Relaxed structures from a DFT study of the etch step *IrF3 + *F → IrF4(g) (the Ir is an adatom, and takes F from the terrace) on Ir(111) with 3.9 F per nm² on its terrace

They can include metastable forms and reference structures, such as a clean host or a free molecule. Learned potentials proposed many of the starting structures, and made any amorphous part.

A slab (F7Ir65), relaxed in r2SCAN+rVV10 with the first 32 atoms held:
72
Lattice="10.8437 0 0 -5.4218 9.3909 0 0 0 22.5" pbc="T T F"
Ir 0 1.565 6
Ir 2.711 1.565 6
Ir 5.422 1.565 6
Ir 8.133 1.565 6
Ir -1.355 3.913 6
Ir 1.355 3.913 6
Ir 4.066 3.913 6
Ir 6.777 3.913 6
Ir -2.711 6.261 6
Ir 0 6.261 6
Ir 2.711 6.261 6
Ir 5.422 6.261 6
Ir -4.066 8.608 6
Ir -1.355 8.608 6
Ir 1.355 8.608 6
Ir 4.066 8.608 6
Ir 1.355 0.783 8.213
Ir 4.066 0.783 8.213
Ir 6.777 0.783 8.213
Ir 9.488 0.783 8.213
Ir 0 3.13 8.213
Ir 2.711 3.13 8.213
Ir 5.422 3.13 8.213
Ir 8.133 3.13 8.213
Ir -1.356 5.478 8.213
Ir 1.355 5.478 8.213
Ir 4.066 5.478 8.213
Ir 6.777 5.478 8.213
Ir -2.711 7.826 8.213
Ir 0 7.826 8.213
Ir 2.711 7.826 8.213
Ir 5.422 7.826 8.213
Ir -0.005 0.016 10.402
Ir 2.707 0.005 10.372
Ir 5.419 0.013 10.405
Ir 8.129 0.021 10.406
Ir 1.346 2.349 10.401
Ir 6.779 2.334 10.434
Ir 9.481 2.337 10.431
Ir 4.076 2.355 10.423
Ir -2.714 4.703 10.404
Ir 0.007 4.691 10.406
Ir 2.709 4.692 10.381
Ir 5.406 4.688 10.402
Ir -4.058 7.037 10.394
Ir -1.354 7.029 10.422
Ir 1.356 7.043 10.403
Ir 4.06 7.045 10.377
Ir 2.703 1.541 12.545
Ir -1.371 3.923 12.548
Ir -4.067 8.61 12.548
Ir -1.381 8.622 12.549
Ir 1.351 8.601 12.55
Ir 0.02 1.563 12.605
Ir 5.405 1.553 12.609
Ir 8.133 1.559 12.609
Ir 1.314 3.901 12.629
Ir 4.093 3.913 12.59
Ir 6.775 3.939 12.551
Ir -2.73 6.271 12.611
Ir -0.019 6.282 12.591
Ir 2.717 6.313 12.643
Ir 5.414 6.273 12.55
Ir 4.068 8.568 12.551
F 8.135 1.545 14.523
F 0.084 1.557 14.534
F 5.34 1.563 14.531
F -2.713 6.27 14.546
F 3.769 4.069 14.692
Ir 2.042 5.063 14.662
F 0.308 6.071 14.689
F 1.976 5.083 16.529

A slab (F7Ir65), relaxed in r2SCAN+rVV10 with the first 32 atoms held:
72
Lattice="10.8437 0 0 -5.4218 9.3909 0 0 0 22.5" pbc="T T F"
Ir 0 1.565 6
Ir 2.711 1.565 6
Ir 5.422 1.565 6
Ir 8.133 1.565 6
Ir -1.355 3.913 6
Ir 1.355 3.913 6
Ir 4.066 3.913 6
Ir 6.777 3.913 6
Ir -2.711 6.261 6
Ir 0 6.261 6
Ir 2.711 6.261 6
Ir 5.422 6.261 6
Ir -4.066 8.608 6
Ir -1.355 8.608 6
Ir 1.355 8.608 6
Ir 4.066 8.608 6
Ir 1.355 0.783 8.213
Ir 4.066 0.783 8.213
Ir 6.777 0.783 8.213
Ir 9.488 0.783 8.213
Ir 0 3.13 8.213
Ir 2.711 3.13 8.213
Ir 5.422 3.13 8.213
Ir 8.133 3.13 8.213
Ir -1.356 5.478 8.213
Ir 1.355 5.478 8.213
Ir 4.066 5.478 8.213
Ir 6.777 5.478 8.213
Ir -2.711 7.826 8.213
Ir 0 7.826 8.213
Ir 2.711 7.826 8.213
Ir 5.422 7.826 8.213
Ir 2.699 0.014 10.429
Ir 5.414 0.02 10.397
Ir 6.763 2.342 10.397
Ir 9.483 2.347 10.371
Ir 4.064 2.358 10.434
Ir 0.007 4.697 10.385
Ir 2.706 4.699 10.386
Ir 5.4 4.725 10.411
Ir 8.123 4.696 10.372
Ir -1.359 7.049 10.365
Ir 1.367 7.035 10.403
Ir 6.76 7.05 10.432
Ir -5.405 9.381 10.404
Ir 2.714 9.389 10.379
Ir 1.322 2.352 10.454
Ir 4.063 7.06 10.477
Ir 8.099 1.597 12.528
Ir 6.788 3.92 12.544
Ir -1.33 8.563 12.548
Ir 2.714 1.545 12.587
Ir 5.438 1.55 12.61
Ir -0.03 1.559 12.584
Ir -1.36 3.929 12.557
Ir 1.286 3.894 12.646
Ir 4.096 3.882 12.617
Ir -2.673 6.227 12.551
Ir 5.429 6.245 12.609
Ir -0.019 6.264 12.557
Ir 2.672 6.304 12.607
Ir -4.03 8.591 12.591
Ir 1.345 8.604 12.551
Ir 4.057 8.635 12.586
F 9.906 0.549 14.266
F 5.469 1.552 14.545
F 5.425 6.205 14.53
F -3.971 8.625 14.506
Ir 2.705 3.95 14.65
F 2.696 1.939 14.655
F 2.665 5.94 14.703
F 2.709 3.829 16.512

A slab (F7Ir65), relaxed in r2SCAN+rVV10 with the first 32 atoms held:
72
Lattice="10.8437 0 0 -5.4218 9.3909 0 0 0 22.5" pbc="T T F"
Ir 0 1.565 6
Ir 2.711 1.565 6
Ir 5.422 1.565 6
Ir 8.133 1.565 6
Ir -1.355 3.913 6
Ir 1.355 3.913 6
Ir 4.066 3.913 6
Ir 6.777 3.913 6
Ir -2.711 6.261 6
Ir 0 6.261 6
Ir 2.711 6.261 6
Ir 5.422 6.261 6
Ir -4.066 8.608 6
Ir -1.355 8.608 6
Ir 1.355 8.608 6
Ir 4.066 8.608 6
Ir 1.355 0.783 8.213
Ir 4.066 0.783 8.213
Ir 6.777 0.783 8.213
Ir 9.488 0.783 8.213
Ir 0 3.13 8.213
Ir 2.711 3.13 8.213
Ir 5.422 3.13 8.213
Ir 8.133 3.13 8.213
Ir -1.356 5.478 8.213
Ir 1.355 5.478 8.213
Ir 4.066 5.478 8.213
Ir 6.777 5.478 8.213
Ir -2.711 7.826 8.213
Ir 0 7.826 8.213
Ir 2.711 7.826 8.213
Ir 5.422 7.826 8.213
Ir -0.003 0.019 10.397
Ir 2.711 0.004 10.379
Ir 5.418 0.018 10.401
Ir 8.128 0.022 10.411
Ir 4.079 2.342 10.396
Ir 6.781 2.335 10.434
Ir 1.333 2.353 10.407
Ir -2.698 4.699 10.431
Ir -0.009 4.693 10.391
Ir 2.695 4.69 10.397
Ir 5.424 4.69 10.376
Ir -4.054 7.037 10.395
Ir -1.365 7.031 10.411
Ir 1.34 7.046 10.398
Ir 4.043 7.041 10.399
Ir 9.481 2.349 10.459
Ir 2.711 1.564 12.545
Ir 4.085 3.925 12.549
Ir -4.054 8.61 12.546
Ir -1.365 8.606 12.55
Ir 1.355 8.602 12.549
Ir 0.025 1.539 12.604
Ir 8.127 1.548 12.608
Ir 5.399 1.565 12.612
Ir -1.384 3.912 12.596
Ir 1.433 3.896 12.621
Ir 6.744 3.942 12.552
Ir -2.732 6.278 12.61
Ir 0.022 6.33 12.625
Ir 2.748 6.281 12.597
Ir 5.417 6.265 12.552
Ir 4.085 8.583 12.551
F 0.102 1.546 14.528
F 5.336 1.569 14.538
F 8.129 1.566 14.519
F -2.715 6.3 14.546
Ir 0.591 5.029 14.635
F -1.13 4.035 14.666
F 2.331 6.041 14.692
F 0.693 5.068 16.496

A slab (F3Ir64), relaxed in r2SCAN+rVV10 with the first 32 atoms held:
67
Lattice="10.8437 0 0 -5.4218 9.3909 0 0 0 22.5" pbc="T T F"
Ir 0 1.565 6
Ir 2.711 1.565 6
Ir 5.422 1.565 6
Ir 8.133 1.565 6
Ir -1.355 3.913 6
Ir 1.355 3.913 6
Ir 4.066 3.913 6
Ir 6.777 3.913 6
Ir -2.711 6.261 6
Ir 0 6.261 6
Ir 2.711 6.261 6
Ir 5.422 6.261 6
Ir -4.066 8.608 6
Ir -1.355 8.608 6
Ir 1.355 8.608 6
Ir 4.066 8.608 6
Ir 1.355 0.783 8.213
Ir 4.066 0.783 8.213
Ir 6.777 0.783 8.213
Ir 9.488 0.783 8.213
Ir 0 3.13 8.213
Ir 2.711 3.13 8.213
Ir 5.422 3.13 8.213
Ir 8.133 3.13 8.213
Ir -1.356 5.478 8.213
Ir 1.355 5.478 8.213
Ir 4.066 5.478 8.213
Ir 6.777 5.478 8.213
Ir -2.711 7.826 8.213
Ir 0 7.826 8.213
Ir 2.711 7.826 8.213
Ir 5.422 7.826 8.213
Ir -0.004 0.019 10.416
Ir 2.707 0.002 10.388
Ir 5.419 0.019 10.417
Ir 8.13 0.022 10.421
Ir 1.337 2.344 10.409
Ir 4.078 2.343 10.409
Ir 6.779 2.333 10.447
Ir 9.482 2.334 10.448
Ir -0.007 4.693 10.382
Ir 2.708 4.692 10.376
Ir 5.421 4.693 10.381
Ir 8.129 4.689 10.382
Ir -1.357 7.047 10.381
Ir 6.772 7.047 10.381
Ir 1.352 7.053 10.382
Ir 4.063 7.053 10.382
Ir 0.023 1.564 12.618
Ir 2.71 1.56 12.552
Ir 5.397 1.565 12.617
Ir 8.132 1.56 12.617
Ir 1.365 3.939 12.555
Ir 4.056 3.938 12.556
Ir -1.353 3.959 12.558
Ir 6.775 3.958 12.557
Ir -2.712 6.262 12.565
Ir 0.001 6.259 12.566
Ir 2.711 6.254 12.564
Ir 5.421 6.259 12.565
Ir -4.053 8.587 12.562
Ir -1.371 8.585 12.56
Ir 1.351 8.564 12.559
Ir 4.069 8.564 12.559
F 8.129 1.547 14.533
F 0.08 1.58 14.546
F 5.336 1.576 14.545

A slab (F7Ir65), relaxed in r2SCAN+rVV10 with the first 32 atoms held:
72
Lattice="10.8437 0 0 -5.4218 9.3909 0 0 0 22.5" pbc="T T F"
Ir 0 1.565 6
Ir 2.711 1.565 6
Ir 5.422 1.565 6
Ir 8.133 1.565 6
Ir -1.355 3.913 6
Ir 1.355 3.913 6
Ir 4.066 3.913 6
Ir 6.777 3.913 6
Ir -2.711 6.261 6
Ir 0 6.261 6
Ir 2.711 6.261 6
Ir 5.422 6.261 6
Ir -4.066 8.608 6
Ir -1.355 8.608 6
Ir 1.355 8.608 6
Ir 4.066 8.608 6
Ir 1.355 0.783 8.213
Ir 4.066 0.783 8.213
Ir 6.777 0.783 8.213
Ir 9.488 0.783 8.213
Ir 0 3.13 8.213
Ir 2.711 3.13 8.213
Ir 5.422 3.13 8.213
Ir 8.133 3.13 8.213
Ir -1.356 5.478 8.213
Ir 1.355 5.478 8.213
Ir 4.066 5.478 8.213
Ir 6.777 5.478 8.213
Ir -2.711 7.826 8.213
Ir 0 7.826 8.213
Ir 2.711 7.826 8.213
Ir 5.422 7.826 8.213
Ir 2.707 -0.001 10.373
Ir 5.432 0.006 10.431
Ir 4.084 2.348 10.396
Ir 6.777 2.334 10.436
Ir 9.463 2.344 10.404
Ir 1.353 2.355 10.366
Ir -2.716 4.709 10.408
Ir -0.008 4.698 10.372
Ir 2.712 4.715 10.382
Ir 5.423 4.709 10.4
Ir -1.372 7.038 10.406
Ir 6.773 7.03 10.439
Ir 1.351 7.057 10.396
Ir 4.066 7.068 10.405
Ir 5.411 9.389 10.383
Ir 8.135 0.012 10.456
Ir 0.03 1.587 12.54
Ir 4.045 3.905 12.544
Ir -4.04 8.644 12.546
Ir 2.688 1.572 12.551
Ir 5.388 1.572 12.609
Ir 8.15 1.6 12.609
Ir -1.326 3.923 12.552
Ir 1.36 3.915 12.552
Ir 6.769 3.923 12.552
Ir -0.006 6.232 12.551
Ir 2.694 6.229 12.562
Ir 5.429 6.231 12.609
Ir -2.702 6.261 12.625
Ir -1.382 8.616 12.552
Ir 1.31 8.587 12.603
Ir 4.104 8.608 12.64
F 5.343 1.537 14.534
F 8.163 1.624 14.528
F -2.734 6.266 14.559
F 4.994 6.251 14.734
F 1.552 8.313 14.707
F 4.415 8.857 14.736
Ir 3.249 7.241 14.802
F 2.255 5.817 15.539

A slab (F7Ir65), relaxed in r2SCAN+rVV10 with the first 32 atoms held:
72
Lattice="10.8437 0 0 -5.4218 9.3909 0 0 0 22.5" pbc="T T F"
Ir 0 1.565 6
Ir 2.711 1.565 6
Ir 5.422 1.565 6
Ir 8.133 1.565 6
Ir -1.355 3.913 6
Ir 1.355 3.913 6
Ir 4.066 3.913 6
Ir 6.777 3.913 6
Ir -2.711 6.261 6
Ir 0 6.261 6
Ir 2.711 6.261 6
Ir 5.422 6.261 6
Ir -4.066 8.608 6
Ir -1.355 8.608 6
Ir 1.355 8.608 6
Ir 4.066 8.608 6
Ir 1.355 0.783 8.213
Ir 4.066 0.783 8.213
Ir 6.777 0.783 8.213
Ir 9.488 0.783 8.213
Ir 0 3.13 8.213
Ir 2.711 3.13 8.213
Ir 5.422 3.13 8.213
Ir 8.133 3.13 8.213
Ir -1.356 5.478 8.213
Ir 1.355 5.478 8.213
Ir 4.066 5.478 8.213
Ir 6.777 5.478 8.213
Ir -2.711 7.826 8.213
Ir 0 7.826 8.213
Ir 2.711 7.826 8.213
Ir 5.422 7.826 8.213
Ir 0 0.021 10.402
Ir 2.722 0.015 10.436
Ir 8.127 0.002 10.377
Ir 4.057 2.348 10.402
Ir 6.773 2.343 10.371
Ir -1.345 2.367 10.443
Ir 0.003 4.69 10.384
Ir 2.691 4.682 10.409
Ir 5.401 4.689 10.387
Ir 8.128 4.689 10.364
Ir -4.049 7.031 10.406
Ir 1.344 7.025 10.444
Ir 4.05 7.04 10.392
Ir -1.356 7.061 10.393
Ir -0.016 9.386 10.407
Ir 1.348 2.344 10.452
Ir 6.755 3.899 12.549
Ir 5.431 6.27 12.549
Ir -0.027 1.533 12.616
Ir 2.728 1.535 12.604
Ir 5.458 1.572 12.556
Ir 8.106 1.558 12.559
Ir -1.386 3.899 12.55
Ir 1.352 3.934 12.638
Ir 4.103 3.92 12.566
Ir -2.762 6.262 12.555
Ir 0.02 6.286 12.551
Ir 2.732 6.302 12.613
Ir -4.091 8.58 12.553
Ir -1.35 8.607 12.607
Ir 1.376 8.629 12.562
Ir 4.055 8.606 12.552
F -1.365 5.466 14.176
F -0.019 1.502 14.547
F -1.386 8.537 14.537
F 2.878 1.885 14.703
F 0.968 4.064 14.725
Ir 2.952 3.89 14.805
F 2.932 5.894 14.758
F 4.682 3.761 15.551

A slab (F7Ir65), relaxed in r2SCAN+rVV10 with the first 32 atoms held:
72
Lattice="10.8437 0 0 -5.4218 9.3909 0 0 0 22.5" pbc="T T F"
Ir 0 1.565 6
Ir 2.711 1.565 6
Ir 5.422 1.565 6
Ir 8.133 1.565 6
Ir -1.355 3.913 6
Ir 1.355 3.913 6
Ir 4.066 3.913 6
Ir 6.777 3.913 6
Ir -2.711 6.261 6
Ir 0 6.261 6
Ir 2.711 6.261 6
Ir 5.422 6.261 6
Ir -4.066 8.608 6
Ir -1.355 8.608 6
Ir 1.355 8.608 6
Ir 4.066 8.608 6
Ir 1.355 0.783 8.213
Ir 4.066 0.783 8.213
Ir 6.777 0.783 8.213
Ir 9.488 0.783 8.213
Ir 0 3.13 8.213
Ir 2.711 3.13 8.213
Ir 5.422 3.13 8.213
Ir 8.133 3.13 8.213
Ir -1.356 5.478 8.213
Ir 1.355 5.478 8.213
Ir 4.066 5.478 8.213
Ir 6.777 5.478 8.213
Ir -2.711 7.826 8.213
Ir 0 7.826 8.213
Ir 2.711 7.826 8.213
Ir 5.422 7.826 8.213
Ir 0.003 0.005 10.373
Ir 2.708 0.021 10.408
Ir 5.415 0.004 10.364
Ir 8.137 0.001 10.372
Ir 1.378 2.345 10.407
Ir -1.356 2.363 10.404
Ir 6.774 2.356 10.393
Ir -2.705 4.689 10.448
Ir -0.007 4.69 10.398
Ir 2.726 4.689 10.399
Ir 5.444 4.683 10.411
Ir -1.381 7.035 10.405
Ir 4.079 7.034 10.388
Ir 6.777 7.04 10.395
Ir 1.357 7.074 10.412
Ir 4.076 2.345 10.476
Ir 8.184 1.555 12.523
Ir 1.358 3.931 12.549
Ir -1.362 8.583 12.538
Ir 0 1.543 12.551
Ir 5.422 1.512 12.565
Ir 2.697 1.559 12.624
Ir -1.313 3.905 12.612
Ir 4.033 3.932 12.612
Ir 6.768 3.889 12.638
Ir -2.681 6.3 12.608
Ir 0.022 6.273 12.555
Ir 2.697 6.283 12.55
Ir 5.405 6.287 12.564
Ir -4.088 8.622 12.553
Ir 1.349 8.592 12.587
Ir 4.08 8.6 12.553
F 6.297 0.523 14.278
F -1.276 3.918 14.545
F 2.735 1.564 14.556
F 6.846 3.483 14.717
F 4.274 4.272 14.732
F -3.071 6.237 14.725
Ir 6.004 5.292 14.805
F 5.24 6.853 15.543
